Relaxed structures: amorphous SiO2/HfO2 with an oxide layer of 75% In and 25% Zr

Each slab has the added oxide between SiO2 below and HfO2 above. Learned potentials melted, quenched and relaxed it. DFT then relaxed only its middle, for up to 12 steps.

A slab (Hf24In6O109Si24Zr2), relaxed in r2SCAN:
165
Lattice="10.5 0 0 0 10.5 0 0 0 29" pbc="T T F"
O 4.412 6.795 5.253
O 7.144 5.593 5.354
O 6.762 8.245 5.392
O 9.366 8.758 5.401
O 7.743 0.365 5.587
O 1.712 7.989 5.583
O 9.973 4.476 5.835
O 1.966 5.513 5.789
Si 6.051 6.814 5.768
Si 2.872 6.86 5.973
Si 7.913 9.271 5.981
O 7.751 3.126 6.132
Si 8.308 4.665 6.158
Si 0.274 8.526 6.221
O 5.55 1.588 6.262
Si 7.18 1.645 6.462
Si 0.908 4.649 6.695
O 0.64 10.018 6.712
O 3.124 0.401 6.813
O 1.903 3.441 7.218
Si 4.538 0.977 7.38
O 5.881 6.712 7.38
O 10.245 7.582 7.421
O 8.402 5.485 7.555
O 3.268 7.054 7.551
O 7.734 9.245 7.63
Si 1.796 0.036 7.683
O 4.245 4.676 7.755
O 7.498 1.3 8.04
O 0.429 5.288 8.127
Si 4.544 6.226 8.138
Si 3.195 3.532 8.23
Si 9.655 6.299 8.206
O 5.365 10.351 8.231
O 4.045 2.17 8.338
O 1.057 1.199 8.578
Si 6.973 10.341 8.589
O 2.264 9.379 8.729
O 9.213 7.079 9.531
O 4.555 6.454 9.716
O 2.684 3.797 9.775
Si 0.562 0.916 10.111
O 6.984 9.998 10.164
O 9.514 1.192 10.294
O 7.263 5.594 10.336
Si 2.303 9.316 10.351
O 7.656 2.87 10.606
O 0.813 9.904 10.676
Si 8.595 6.391 10.837
O 2.531 7.789 10.795
O 1.454 1.833 11.116
Si 6.909 4.214 11.118
O 9.702 5.234 11.108
Si 3.854 6.896 11.09
Si 2.272 3.246 11.228
O 5.369 3.932 11.218
O 3.352 10.294 11.172
Si 8.644 1.922 11.462
In 5.493 10.258 11.518
O 4.999 7.98 11.722
O 8.413 7.444 12.039
O 1.34 4.263 12.054
O 3.6 5.867 12.249
O 3.352 2.733 12.344
Si 10.256 4.353 12.317
O 7.903 0.807 12.381
O 9.66 2.837 12.366
O 7.58 4.512 12.574
In 8.433 9.346 12.767
In 4.667 4.283 13.111
O 4.746 0.422 13.319
Hf 2.809 0.917 13.269
Si 5.435 7.761 13.282
O 6.465 9.006 13.497
O 1.209 10.208 13.548
O 9.984 5.177 13.695
O 5.961 6.301 13.748
Zr 7.783 5.269 14.349
O 4.249 8.079 14.369
O 6.082 3.516 14.521
O 9.363 9.536 14.556
O 2.325 2.39 14.847
Si 0.423 9.709 14.86
O 3.568 4.873 14.998
O 3.193 0.066 15.142
O 8.733 6.923 15.125
In 0.27 6.345 15.205
Hf 5.147 9.922 15.284
O 8.681 3.741 15.472
O 6.618 0.668 15.589
O 0.969 8.278 15.602
Si 2.623 3.75 15.694
In 4.857 6.505 15.72
Zr 6.969 2.52 15.948
O 1.165 4.502 16.027
O 0.615 0.304 16.1
O 6.741 5.5 16.198
O 6.001 8.338 16.285
In 7.963 8.002 16.718
Hf 2.531 1.009 16.755
O 3.388 2.973 16.965
Hf 9.845 3.77 17.041
O 8.74 1.975 17.233
O 4.352 0.006 17.283
O 10.214 6.343 17.362
O 0.78 2.379 17.559
O 9.406 9.251 17.592
O 6.031 3.13 17.668
O 4.721 5.934 17.673
Hf 0.837 8.17 17.837
Hf 9.983 0.639 17.882
Hf 6.588 5.147 18.131
O 2.318 6.977 18.118
O 1.92 9.852 18.172
O 8.494 4.448 18.338
O 7.635 6.877 18.591
O 2.837 1.503 18.987
Hf 4.467 2.831 18.95
Hf 3.889 10 19.18
O 2.867 4.218 19.3
Hf 3.642 6.211 19.281
Hf 9.405 6.151 19.261
Hf 1.379 2.853 19.48
O 0.039 7.789 19.649
O 4.541 8.112 19.621
O 5.154 1.028 19.73
O 0.09 1.184 19.708
O 0.151 4.493 19.672
O 5.343 4.61 19.739
O 3.864 2.79 21.396
O 9.118 2.788 21.372
O 3.863 6.289 21.395
O 9.116 6.287 21.372
O 3.863 9.788 21.396
O 9.116 9.787 21.372
O 1.146 2.781 21.581
O 6.391 2.791 21.579
O 1.145 6.283 21.578
O 6.39 6.288 21.58
O 1.145 9.784 21.581
O 6.388 9.789 21.582
Hf 0.031 1.033 21.86
Hf 5.275 1.04 21.877
Hf 0.031 4.533 21.857
Hf 5.275 4.538 21.878
Hf 0.03 8.034 21.857
Hf 5.275 8.037 21.877
Hf 2.611 2.782 22.979
Hf 7.868 2.788 22.959
Hf 2.61 6.283 22.977
Hf 7.868 6.287 22.959
Hf 2.611 9.782 22.979
Hf 7.867 9.787 22.959
O 9.158 1.038 23.327
O 9.161 4.535 23.328
O 9.16 8.038 23.326
O 1.462 1.032 23.4
O 3.906 1.036 23.351
O 6.72 1.041 23.394
O 1.463 4.533 23.395
O 3.906 4.536 23.353
O 6.721 4.54 23.395
O 1.463 8.032 23.395
O 3.906 8.034 23.352
O 6.721 8.037 23.394

A slab (Hf24In6O109Si24Zr2), relaxed in r2SCAN:
165
Lattice="10.5 0 0 0 10.5 0 0 0 29" pbc="T T F"
O 4.008 6.889 5.213
O 1.86 5.415 5.339
O 0.987 2.714 5.351
O 1.375 8.033 5.397
O 0.278 0.039 5.543
O 5.607 4.732 5.583
O 6.736 7.254 5.598
Si 2.464 6.873 5.81
O 9.162 8.438 5.751
O 5.872 1.86 5.934
Si 5.41 6.345 5.907
Si 0.933 4.253 5.972
Si 0.179 8.973 6.05
O 9.908 4.815 6.078
Si 1.073 1.298 6.202
O 6.916 9.828 6.196
O 2.594 0.757 6.424
Si 6.163 3.413 6.4
O 7.766 3.491 6.419
Si 7.649 8.38 6.388
Si 6.219 0.589 6.931
Si 8.824 4.387 7.219
O 2.664 7.051 7.43
O 1.383 4.031 7.502
O 5.21 6.527 7.506
O 4.829 0.07 7.627
O 0.377 8.959 7.648
O 0.527 1.597 7.732
Si 3.307 0.58 7.879
O 5.564 3.476 7.901
O 8.032 5.595 7.898
O 7.292 1.156 8.043
O 7.77 8.082 7.999
Si 3.836 6.4 8.357
O 3.392 2.081 8.501
Si 0.557 3.048 8.481
O 9.531 3.603 8.459
O 3.46 4.846 8.479
Si 4.21 3.451 8.765
O 2.446 10.055 8.841
Si 7.853 6.798 8.958
Si 1.097 9.237 9.073
Si 7.519 0.775 9.668
O 4 7.182 9.721
O 9.2 6.781 9.808
O 1.163 7.787 9.833
O 1.163 3.292 9.932
O 6.615 6.726 10.018
O 8.42 9.965 10.075
O 0.399 10.236 10.14
O 6.084 0.279 10.23
O 4.547 3.472 10.352
O 8.197 1.994 10.561
Si 10.467 7.123 10.719
Si 5.216 7.058 10.77
Si 9.668 9.887 11.118
Si 0.923 4.104 11.323
O 0.445 5.682 11.314
O 5.196 8.496 11.531
Si 5.462 10.194 11.618
Si 4.072 4.199 11.699
O 4.804 5.737 11.683
O 9.932 8.361 11.699
O 4.219 0.666 11.914
O 2.453 4.199 11.914
Si 8.991 2.121 12.024
O 10.276 3.172 12.016
O 9.532 0.546 12.272
O 4.772 3.579 13.028
O 6.364 10.153 12.989
O 8.033 2.613 13.219
In 4.734 1.418 13.767
In 5.391 5.372 13.998
O 3.963 6.882 14.019
In 5.417 8.543 14.045
O 6.831 6.946 14.078
O 3.889 9.978 14.356
Zr 7.79 2.97 15.228
O 6.043 1.723 15.315
O 3.211 1.955 15.267
In 9.433 10.104 15.432
O 8.984 4.589 15.486
O 3.249 4.724 15.511
In 8.299 6.497 15.53
O 9.58 8.127 15.586
O 0.824 0.595 15.744
O 6.22 4.572 15.69
O 8.771 1.41 15.88
Hf 3.299 6.81 15.894
Zr 2.691 10.283 15.852
O 1.977 8.323 15.954
O 4.911 8.118 16.088
Si 3.138 3.271 16.184
O 1.809 3.13 17.171
In 5.926 1.14 17.355
O 4.316 3.164 17.398
O 1.79 6.262 17.431
O 7.062 6.539 17.441
O 4.142 10.42 17.412
O 7.06 2.991 17.486
O 6.941 9.753 17.45
O 9.78 6.395 17.608
O 9.724 9.91 17.624
Hf 5.916 4.699 17.736
O 4.414 6.29 17.652
Hf 0.598 8.145 17.739
Hf 0.405 1.207 17.775
O 9.845 3 17.804
O 1.665 9.991 17.811
Hf 5.822 8.161 17.886
Hf 0.455 4.702 17.955
Hf 8.329 2.871 19.149
Hf 8.329 9.933 19.122
O 7.238 1.152 19.196
O 1.912 1.415 19.199
Hf 3.23 2.931 19.203
Hf 3.085 6.336 19.186
Hf 8.438 6.484 19.16
O 2.042 8.074 19.214
Hf 3.149 10.075 19.177
O 7.303 4.734 19.257
O 1.963 4.617 19.364
O 7.284 8.159 19.428
O 9.853 8.171 19.53
O 4.539 8.347 19.481
O 9.744 1.142 19.562
O 4.451 1.267 19.622
O 4.579 4.643 19.581
O 9.82 4.793 19.63
O 8.652 6.466 21.248
O 8.648 9.975 21.248
O 3.398 2.961 21.262
O 8.649 2.964 21.251
O 3.398 6.46 21.263
O 3.394 9.968 21.263
O 5.926 6.465 21.449
O 5.924 9.965 21.45
O 0.68 2.965 21.454
O 5.926 2.962 21.456
O 0.681 6.462 21.45
O 0.678 9.966 21.456
Hf 4.81 1.214 21.746
Hf 10.064 1.217 21.736
Hf 4.813 4.713 21.743
Hf 10.066 4.713 21.733
Hf 4.812 8.214 21.743
Hf 10.067 8.214 21.732
Hf 2.15 2.962 22.848
Hf 7.404 2.963 22.839
Hf 2.149 6.46 22.846
Hf 7.403 6.465 22.833
Hf 2.148 9.963 22.849
Hf 7.401 9.965 22.835
O 3.446 1.213 23.224
O 8.697 1.217 23.211
O 3.446 4.709 23.219
O 8.697 4.715 23.204
O 3.447 8.212 23.219
O 8.699 8.217 23.201
O 1.002 1.215 23.27
O 6.256 1.212 23.268
O 1.002 4.714 23.27
O 6.257 4.717 23.264
O 1.005 8.211 23.264
O 6.258 8.216 23.263

A slab (Hf24In6O109Si24Zr2), relaxed in r2SCAN:
165
Lattice="10.5 0 0 0 10.5 0 0 0 29" pbc="T T F"
O 7.545 0.778 5.238
O 10.329 0.141 5.354
O 1.851 8.677 5.466
O 4.796 1.503 5.582
O 2.276 0.732 5.732
O 2.401 5.958 5.684
O 6.737 3.185 5.75
Si 8.825 0.057 5.967
Si 6.364 1.635 5.995
O 4.416 7.71 5.967
O 8.548 8.969 5.962
Si 2.773 7.508 6.12
Si 1.202 10.078 6.06
O 2.776 3.269 6.242
O 6.147 5.694 6.162
Si 3.366 1.736 6.349
O 0.393 4.509 6.698
Si 2.027 4.667 6.652
Si 6.69 4.343 6.863
O 9.346 6.672 6.903
Si 5.548 6.995 6.924
Si 8.456 7.984 7.228
O 8.212 4.478 7.406
O 6.854 7.806 7.436
O 8.913 0.657 7.499
Si 9.656 5.201 7.514
O 6.475 1.238 7.578
O 2.497 7.604 7.719
O 0.888 9.844 7.65
O 3.584 1.217 7.865
O 5.593 3.934 8.005
O 2.55 5.073 8.14
O 4.798 6.534 8.284
O 9.142 8.653 8.532
Si 7.773 1.135 8.561
Si 3.217 6.475 8.63
Si 0.05 9.358 8.952
O 10.115 5.268 9.061
O 8.296 2.496 9.24
Si 3.975 1.163 9.452
O 0.757 8.031 9.466
Si 5.433 3.662 9.598
O 7.513 0.085 9.776
O 5.308 2.052 9.774
O 2.703 1.908 10.103
O 4.033 4.247 10.159
O 2.768 6.801 10.198
O 10.479 10.415 10.166
O 4.288 10.346 10.358
O 6.712 4.104 10.491
O 1.357 3.979 10.597
Si 0.036 4.871 10.56
Si 8.047 3.194 10.7
Si 2.8 3.363 10.784
Si 1.348 7.414 10.798
O 9.298 4.055 11.181
Si 7.698 0.34 11.35
O 0.407 6.216 11.374
O 7.861 1.912 11.701
Si 0.146 10.012 11.761
O 1.04 8.632 11.875
Si 4.695 9.933 11.915
O 4.575 8.367 12.014
O 8.913 9.975 12.104
O 6.427 10.252 12.213
O 3.186 3.051 12.328
O 0.764 0.624 12.647
O 3.841 5.471 13.009
O 3.997 0.244 13.135
O 7.787 4.929 13.419
Si 3.893 3.977 13.542
In 4.726 7.142 13.629
O 5.436 3.544 13.7
In 2.159 1.543 13.792
O 6.716 7.824 14.045
O 0.486 2.938 14.08
Hf 7.651 9.589 14.057
Si 6.783 4.093 14.405
O 9.227 8.214 14.371
O 3.025 3.33 14.746
Zr 8.315 6.383 14.713
O 9.184 0.079 15.038
O 7.463 2.782 15.003
O 3.492 8.074 15.014
In 9.365 2.177 15.12
O 2.347 5.739 15.308
In 4.337 9.932 15.26
O 6.502 5.387 15.447
O 6.397 10.376 15.441
O 9.887 5.343 15.517
O 2.636 0.589 15.59
Zr 1.185 4.21 15.558
Hf 9.814 8.908 16.246
O 0.245 2.453 16.704
O 8.469 7.35 16.668
Hf 3.011 6.863 16.755
O 0.802 7.593 16.874
O 4.834 7.858 17.119
O 0.753 10.075 17.397
O 8.169 1.966 17.491
O 1.094 4.91 17.538
O 4.309 5.338 17.52
O 8.418 9.926 17.477
O 4.55 10.458 17.454
Hf 6.571 0.707 17.579
Hf 2.64 0.892 17.631
In 6.266 6.181 17.552
O 8.065 4.959 17.658
Hf 9.857 6 17.67
O 3.426 2.644 17.761
Hf 9.909 1.096 18.169
O 6.036 2.424 18.586
O 2.78 7.693 18.706
O 1.295 1.689 18.881
Hf 4.445 3.884 18.928
Hf 4.604 8.825 18.901
Hf 7.836 3.497 19.004
O 9.882 7.599 18.981
Hf 1.065 8.767 19.035
Hf 0.956 3.634 19.148
O 6.316 7.585 19.123
In 8.072 8.649 19.155
O 6.333 10.201 19.332
O 2.804 10.119 19.396
O 9.587 2.528 19.492
O 6.243 4.811 19.528
O 9.864 4.971 19.491
O 2.703 4.611 19.639
O 9.896 10.137 19.616
O 1.02 3.696 21.191
O 4.522 3.695 21.188
O 8.024 3.697 21.186
O 1.014 8.947 21.183
O 4.523 8.945 21.183
O 8.033 8.947 21.183
O 1.021 0.974 21.377
O 4.522 0.971 21.379
O 8.024 0.974 21.374
O 1.019 6.221 21.379
O 4.52 6.22 21.38
O 8.021 6.223 21.375
Hf 2.768 5.106 21.673
Hf 6.271 5.107 21.67
Hf 9.769 5.104 21.671
Hf 2.769 10.36 21.666
Hf 6.274 10.358 21.665
Hf 9.772 10.355 21.668
Hf 1.021 2.44 22.773
Hf 4.522 2.442 22.77
Hf 8.024 2.441 22.768
Hf 1.018 7.694 22.767
Hf 4.521 7.693 22.767
Hf 8.023 7.693 22.766
O 2.771 3.735 23.146
O 6.273 3.735 23.141
O 9.767 3.733 23.144
O 2.767 8.986 23.134
O 6.274 8.985 23.135
O 9.772 8.984 23.146
O 2.771 1.294 23.194
O 6.273 1.293 23.193
O 9.771 1.29 23.195
O 2.769 6.546 23.195
O 6.271 6.545 23.193
O 9.768 6.541 23.195

A slab (Hf24In6O109Si24Zr2), relaxed in r2SCAN:
165
Lattice="10.5 0 0 0 10.5 0 0 0 29" pbc="T T F"
O 3.939 5.173 5.38
O 6.318 6.711 5.357
O 8.316 8.392 5.535
O 1.421 1.264 5.611
O 9.181 1.003 5.677
O 1.202 4.577 5.675
O 3.978 0.631 5.811
O 5.67 9.144 5.843
O 0.269 9.429 5.811
O 8.992 4.563 5.873
O 10.44 6.802 5.883
O 6.534 1.057 6.036
Si 5.37 5.598 6.048
Si 6.825 8.054 6.118
Si 0.126 0.5 6.194
O 6.305 4.277 6.205
Si 9.786 8.22 6.242
Si 2.709 4.539 6.267
Si 10.389 5.257 6.356
Si 5.329 0.082 6.486
Si 2.78 1.459 6.48
O 3.137 3.019 6.565
Si 7.97 1.132 6.758
Si 7.769 4.099 6.863
O 8.038 2.604 7.393
O 4.993 6.322 7.449
O 2.613 5.385 7.652
O 7.034 8.044 7.747
O 0.086 0.824 7.807
O 9.595 8.329 7.857
O 8.042 10.459 7.87
O 2.591 0.856 7.981
O 10.423 5.112 7.99
O 5.168 0.045 8.109
O 7.86 4.992 8.213
Si 8.206 8.943 8.436
Si 3.793 6.082 8.492
Si 1.27 0.757 8.908
Si 9.235 4.966 9.082
O 3.273 7.525 9.064
Si 4.866 0.377 9.614
O 0.94 9.825 9.677
O 4.229 5.295 9.817
O 4.578 1.934 9.908
O 8.253 8.996 10.018
O 3.641 9.943 10.043
O 1.378 1.843 10.111
Si 3.535 8.388 10.416
O 6.133 10.387 10.436
O 9.398 4.601 10.537
O 4.917 7.848 11.114
Si 7.501 9.915 11.117
Si 0.857 9.293 11.249
Si 4.478 2.317 11.501
Si 4.417 5.298 11.45
O 2.278 8.394 11.466
O 8.199 0.748 11.664
Si 1.655 1.589 11.746
O 6.024 5.377 11.694
O 3.879 3.778 11.79
O 10.226 8.334 11.776
O 5.969 2.243 12.042
O 0.973 0.172 12.119
O 3.268 1.379 12.057
O 7.078 8.957 12.348
O 3.42 6.048 12.483
O 1.094 2.859 12.557
In 9.71 4.137 12.62
Si 5.595 8.326 12.561
Si 7.34 1.696 12.746
O 0.584 5.466 13.143
O 8.334 5.912 13.063
O 8.328 2.845 13.197
Si 6.728 5.693 13.153
O 4.476 9.284 13.181
In 2.371 4.333 13.626
O 5.977 7.112 13.569
In 9.983 7.255 13.614
In 2.877 7.981 13.739
O 6.763 0.772 13.919
O 6.284 4.536 14.15
O 9.502 9.137 14.537
O 3.602 2.475 14.719
In 4.155 0.482 14.809
O 1.209 7.494 14.832
O 2.322 9.939 14.821
Hf 7.648 9.865 15.136
O 3.842 6.9 15.245
O 2.199 4.746 15.609
O 5.543 9.685 15.697
Zr 0.589 9.713 15.836
Zr 6.785 3.866 15.965
O 7.43 8.028 15.964
O 8.558 0.706 16.098
Hf 5.438 7.647 16.314
O 8.634 3.553 16.491
Hf 2.241 6.65 16.633
In 3.436 3.396 16.669
O 6.013 5.506 16.749
O 9.346 6.255 16.675
O 5.521 2.695 16.933
O 0.643 0.725 17.18
O 1.078 8.328 17.167
O 3.74 8.156 17.344
Hf 9.566 4.65 17.848
O 3.63 5.312 17.841
Hf 8.327 7.46 17.843
O 9.228 9.283 17.765
Hf 9.066 1 18.026
O 3.286 1.807 18.006
O 1.015 5.388 17.964
O 6.31 7.537 18.218
O 7.238 1.379 18.59
O 10.125 2.735 18.681
O 7.856 5.329 18.724
Hf 5.351 1.799 18.904
Hf 5.787 5.544 18.896
Hf 1.467 1.617 19.077
Hf 0.433 8.822 19.086
Hf 3.645 8.786 19.207
O 2.131 10.116 19.267
O 2.031 7.439 19.375
Hf 2.362 5.354 19.484
O 9.682 7.273 19.507
O 10.121 0.198 19.648
O 5.061 3.691 19.573
O 4.742 10.49 19.592
O 2.108 3.445 19.661
O 4.457 6.853 19.739
O 0.797 1.804 21.266
O 6.047 1.805 21.268
O 0.797 5.314 21.264
O 6.048 5.31 21.268
O 0.799 8.812 21.265
O 6.048 8.811 21.268
O 3.52 1.815 21.462
O 8.769 1.816 21.462
O 3.52 5.314 21.463
O 8.769 5.314 21.46
O 3.52 8.813 21.461
O 8.771 8.813 21.461
Hf 9.886 0.064 21.749
Hf 9.886 7.064 21.749
Hf 4.636 0.064 21.751
Hf 4.634 3.565 21.754
Hf 9.883 3.566 21.751
Hf 4.635 7.065 21.751
Hf 2.049 1.811 22.85
Hf 7.3 1.812 22.852
Hf 2.049 5.313 22.85
Hf 7.3 5.313 22.852
Hf 2.049 8.812 22.85
Hf 7.301 8.812 22.852
O 0.756 0.064 23.222
O 6.007 0.065 23.224
O 0.757 3.565 23.22
O 6.007 3.563 23.226
O 0.756 7.065 23.222
O 6.007 7.067 23.224
O 3.197 0.063 23.275
O 8.448 0.063 23.274
O 3.197 3.563 23.278
O 8.448 3.565 23.278
O 3.197 7.063 23.276
O 8.449 7.062 23.276

A slab (Hf24In6O109Si24Zr2), relaxed in r2SCAN:
165
Lattice="10.5 0 0 0 10.5 0 0 0 29" pbc="T T F"
O 1.486 5.811 5.106
O 1.448 0.438 5.4
O 2.027 2.975 5.362
O 0.643 8.482 5.463
O 9.312 0.175 5.781
O 3.98 1.221 5.778
Si 1.259 4.335 5.82
O 6.756 0.891 5.943
O 10.128 4.132 5.859
Si 1.515 7.2 6.016
O 5.111 9.277 6.024
Si 0.287 9.986 6.022
Si 2.407 1.551 6.096
O 3.102 7.544 6.229
Si 5.26 0.381 6.348
Si 8.188 0.898 6.755
Si 4.492 8.036 6.907
O 7.865 5.227 7.036
O 8.543 2.497 7.082
Si 9.067 4.085 7.115
O 5.612 6.841 7.103
O 1.867 4.511 7.323
O 0.76 6.857 7.422
O 0.387 9.993 7.645
O 2.063 1.444 7.726
O 5.217 0.581 7.949
Si 6.961 6.324 7.901
O 8.077 10.421 8.1
Si 0.943 5.465 8.243
O 7.754 7.709 8.334
O 10.018 4.666 8.366
O 4.125 8.691 8.364
Si 0.948 0.635 8.647
Si 7.729 9.171 9.048
O 10.387 1.784 9.147
Si 4.861 9.972 9.057
O 6.482 5.461 9.211
O 1.641 5.563 9.706
O 6.255 9.406 9.676
O 1.54 10.411 9.942
O 7.845 1.967 10.191
O 4.077 4.996 10.174
O 8.846 9.225 10.212
O 4.105 0.192 10.253
Si 9.405 2.159 10.419
Si 5.668 5.022 10.565
Si 2.622 4.861 10.816
Si 2.745 10.293 11.01
O 9.671 3.635 11.147
O 2.131 3.358 11.287
O 5.93 3.663 11.344
O 10.214 6.403 11.362
O 9.832 0.967 11.477
O 2.791 8.796 11.539
O 5.952 6.275 11.608
Si 9.04 10.048 11.589
In 1.289 7.553 11.827
In 6.662 1.834 11.909
Si 9.714 5.04 12.023
O 2.654 0.885 12.191
O 2.51 5.789 12.179
O 7.647 10.386 12.323
O 10.059 9.061 12.43
Si 2.063 2.332 12.576
O 8.216 5.356 12.619
Si 6.925 6.314 12.888
O 5.324 0.692 13.19
O 0.148 4.636 13.319
O 0.771 1.963 13.428
O 7.272 7.794 13.43
O 7.569 2.659 13.725
O 3.085 2.982 13.712
In 9.618 2.828 14.036
O 1.51 8.062 14.047
In 6.423 9.629 14
In 2.202 4.92 14.082
O 6.139 5.58 14.18
Hf 9.919 8.497 14.325
In 4.018 1.251 14.656
O 4.305 8.28 14.68
O 8.381 9.846 14.888
Si 2.748 8.648 15.018
O 9.488 6.825 15.061
Zr 6.881 3.905 15.186
O 2.606 10.278 15.254
O 3.571 5.742 15.436
O 8.877 4.168 15.508
O 5.144 2.842 15.776
Hf 5.33 6.771 15.805
O 9.559 1.575 15.893
O 1.183 4.987 15.947
O 5.623 0.379 16.008
O 0.016 9.607 15.968
Si 9.177 0.034 16.099
O 6.581 8.235 16.366
Zr 9.901 5.615 16.538
O 2.239 8.098 16.509
O 6.673 5.379 16.716
Si 5.8 1.745 16.848
O 7.296 2.425 16.933
Hf 2.598 5.762 17.282
Hf 1.581 9.864 17.384
O 8.527 10.334 17.599
O 4.318 6.874 17.65
Hf 9.117 2.329 17.834
O 3.249 4.055 17.883
O 8.865 7.091 17.877
O 3.175 0.164 17.97
O 9.207 4.252 18.043
O 0.335 1.013 18.139
Hf 7.334 8.622 18.107
O 0.823 6.194 18.28
O 5.247 1.785 18.363
Hf 7.47 5.294 18.648
O 0.652 8.998 18.994
O 5.801 9.408 19.061
O 6.558 7.01 19.177
O 6.208 4.083 19.343
Hf 4.357 0.257 19.491
Hf 4.31 3.663 19.478
Hf 10.089 7.172 19.529
Hf 9.881 0.037 19.642
Hf 4.643 7.385 19.609
O 8.756 1.714 19.709
O 3.661 5.619 20.028
O 8.715 8.905 19.96
O 8.801 5.734 20.128
O 3.456 8.941 20.091
O 3.439 1.982 20.154
O 4.72 0.252 21.721
O 9.966 0.262 21.709
O 4.723 3.755 21.718
O 9.968 3.759 21.712
O 4.724 7.247 21.724
O 9.971 7.256 21.713
O 2.193 0.247 21.905
O 7.439 0.262 21.913
O 2.193 3.747 21.907
O 7.441 3.764 21.917
O 2.197 7.246 21.912
O 7.441 7.259 21.916
Hf 3.309 1.999 22.198
Hf 8.555 2.012 22.197
Hf 3.311 5.495 22.202
Hf 8.557 5.511 22.201
Hf 3.309 8.998 22.203
Hf 8.554 9.011 22.196
Hf 0.719 0.25 23.293
Hf 5.971 0.257 23.306
Hf 0.721 3.748 23.296
Hf 5.97 3.757 23.308
Hf 0.722 7.248 23.297
Hf 5.972 7.255 23.311
O 1.868 1.996 23.719
O 4.676 2.007 23.675
O 7.119 2.008 23.728
O 9.927 2.007 23.669
O 1.866 5.495 23.72
O 4.673 5.499 23.683
O 7.119 5.511 23.734
O 9.925 5.505 23.675
O 1.864 8.997 23.72
O 4.673 9.004 23.682
O 7.116 9.009 23.725
O 9.924 9.011 23.667

A slab (Hf24In6O109Si24Zr2), relaxed in r2SCAN:
165
Lattice="10.5 0 0 0 10.5 0 0 0 29" pbc="T T F"
O 1.109 0.936 5.348
O 3.78 10.468 5.269
O 6.567 9.819 5.528
O 9.047 0.356 5.559
O 8.426 7.992 5.686
Si 2.573 0.771 6.029
Si 8.095 9.594 6.06
Si 10.237 1.318 6.183
O 10.096 2.97 6.193
O 6.473 6.124 6.185
Si 5.128 10.182 6.193
O 3.135 2.263 6.367
O 8.878 5.301 6.432
Si 7.968 6.648 6.542
O 5.051 3.951 6.712
O 5.435 1.147 6.875
O 4.681 8.892 7.078
Si 4.541 2.48 7.163
Si 9.962 4.317 7.155
Si 5.628 5.337 7.336
O 0.673 5.413 7.435
O 2.347 10.496 7.464
O 10.433 0.871 7.737
O 8.275 9.634 7.673
O 4.578 6.407 7.943
O 2.32 7.533 7.853
O 7.896 7.128 8.111
Si 3.906 7.888 8.092
Si 0.96 6.769 8.329
O 10.276 7.886 8.316
O 6.603 4.826 8.534
Si 1.273 0.52 8.569
O 9.624 3.639 8.602
Si 8.754 8.41 8.625
O 4.354 2.448 8.77
O 1.787 1.938 9.213
O 4.149 8.429 9.578
O 1.106 9.861 9.683
Si 3.164 2.497 9.863
O 1.15 6.392 9.895
Si 6.825 5.143 10.099
O 8.473 8.898 10.108
Si 9.425 3.596 10.219
O 8.766 2.145 10.624
O 3.078 3.996 10.56
O 8.288 4.716 10.578
O 6.634 6.685 10.583
O 5.684 4.311 10.9
O 3.521 1.528 11.088
Si 3.945 7.9 11.075
O 0.184 3.862 11.158
Si 1.264 9.376 11.225
O 3.797 6.283 11.277
Si 4.257 4.71 11.506
O 2.546 8.474 11.599
Si 8.967 8.983 11.631
In 1.345 5.432 11.666
O 0.001 8.475 11.732
O 5.258 8.407 11.888
Si 8.372 1.476 12.039
Si 6.511 7.379 12.05
O 1.372 0.237 12.058
O 8.983 10.484 12.157
O 6.796 1.298 12.326
Si 2.704 1.082 12.421
O 7.946 8.041 12.47
O 4.081 4.337 13.025
O 3.785 0.126 13.123
O 9.071 2.363 13.223
O 6.159 6.305 13.197
O 2.237 2.226 13.421
Hf 5.589 0.493 13.664
O 1.6 5.706 13.754
O 9.338 4.901 14.248
O 6.041 9.248 14.319
Si 9.341 3.273 14.489
In 7.537 5.782 14.544
In 4.192 5.287 14.81
O 5.732 1.855 15.066
O 0.504 0.237 15.169
Zr 1.854 1.684 15.319
O 0.254 3.199 15.263
O 6.117 4.446 15.381
Hf 0.888 5.187 15.524
O 8.201 2.997 15.616
Si 6.57 2.943 15.849
O 2.815 3.896 15.761
O 4.499 7.099 15.848
O 3.263 0.43 15.876
O 10.476 7.007 15.945
O 7.676 7.256 15.921
In 0.707 8.916 15.898
Hf 6.188 8.619 16.118
O 7.356 10.23 16.453
O 1.863 5.509 17.39
O 2.166 8.836 17.413
O 1.754 1.953 17.472
O 6.677 2.743 17.46
O 9.871 5.084 17.507
Hf 8.911 7.027 17.593
O 9.884 8.973 17.61
O 4.827 9.174 17.631
In 3.406 7.098 17.743
Hf 3.276 0.179 17.838
O 4.514 5.196 17.796
O 4.325 1.949 17.874
O 9.425 1.851 17.891
Zr 3.141 3.647 17.872
Hf 8.54 10.493 17.981
Hf 8.47 3.7 18.225
O 7.47 5.59 18.177
O 7.432 8.362 18.335
Hf 0.561 1.823 19.221
Hf 0.745 5.439 19.225
O 1.839 0.213 19.31
O 7.034 0.349 19.263
Hf 5.773 1.984 19.291
Hf 5.821 5.258 19.302
In 0.85 8.827 19.309
O 1.782 3.663 19.372
Hf 5.884 9.071 19.366
O 2.015 7.027 19.463
O 9.799 6.99 19.53
O 4.961 7.176 19.628
O 4.542 0.159 19.747
O 7.086 3.567 19.712
O 9.795 3.679 19.749
O 9.803 0.136 19.764
O 4.516 3.648 19.773
O 0.467 1.894 21.401
O 5.72 1.895 21.407
O 0.47 5.39 21.399
O 5.72 5.396 21.407
O 0.469 8.892 21.401
O 5.723 8.891 21.405
O 3.195 1.897 21.603
O 8.441 1.895 21.594
O 3.193 5.398 21.601
O 8.443 5.398 21.594
O 3.192 8.899 21.603
O 8.444 8.895 21.595
Hf 4.308 0.147 21.894
Hf 9.558 0.147 21.883
Hf 4.309 3.649 21.892
Hf 9.557 3.646 21.881
Hf 4.307 7.149 21.893
Hf 9.559 7.146 21.882
Hf 1.721 1.896 22.987
Hf 6.974 1.894 22.989
Hf 1.721 5.394 22.987
Hf 6.976 5.396 22.988
Hf 1.719 8.895 22.988
Hf 6.977 8.893 22.989
O 0.428 0.146 23.356
O 2.868 0.147 23.418
O 5.682 0.145 23.363
O 8.124 0.145 23.41
O 0.428 3.647 23.355
O 2.869 3.646 23.415
O 5.681 3.649 23.364
O 8.122 3.646 23.407
O 0.427 7.146 23.356
O 2.867 7.146 23.416
O 8.124 7.144 23.412
O 5.681 7.151 23.363
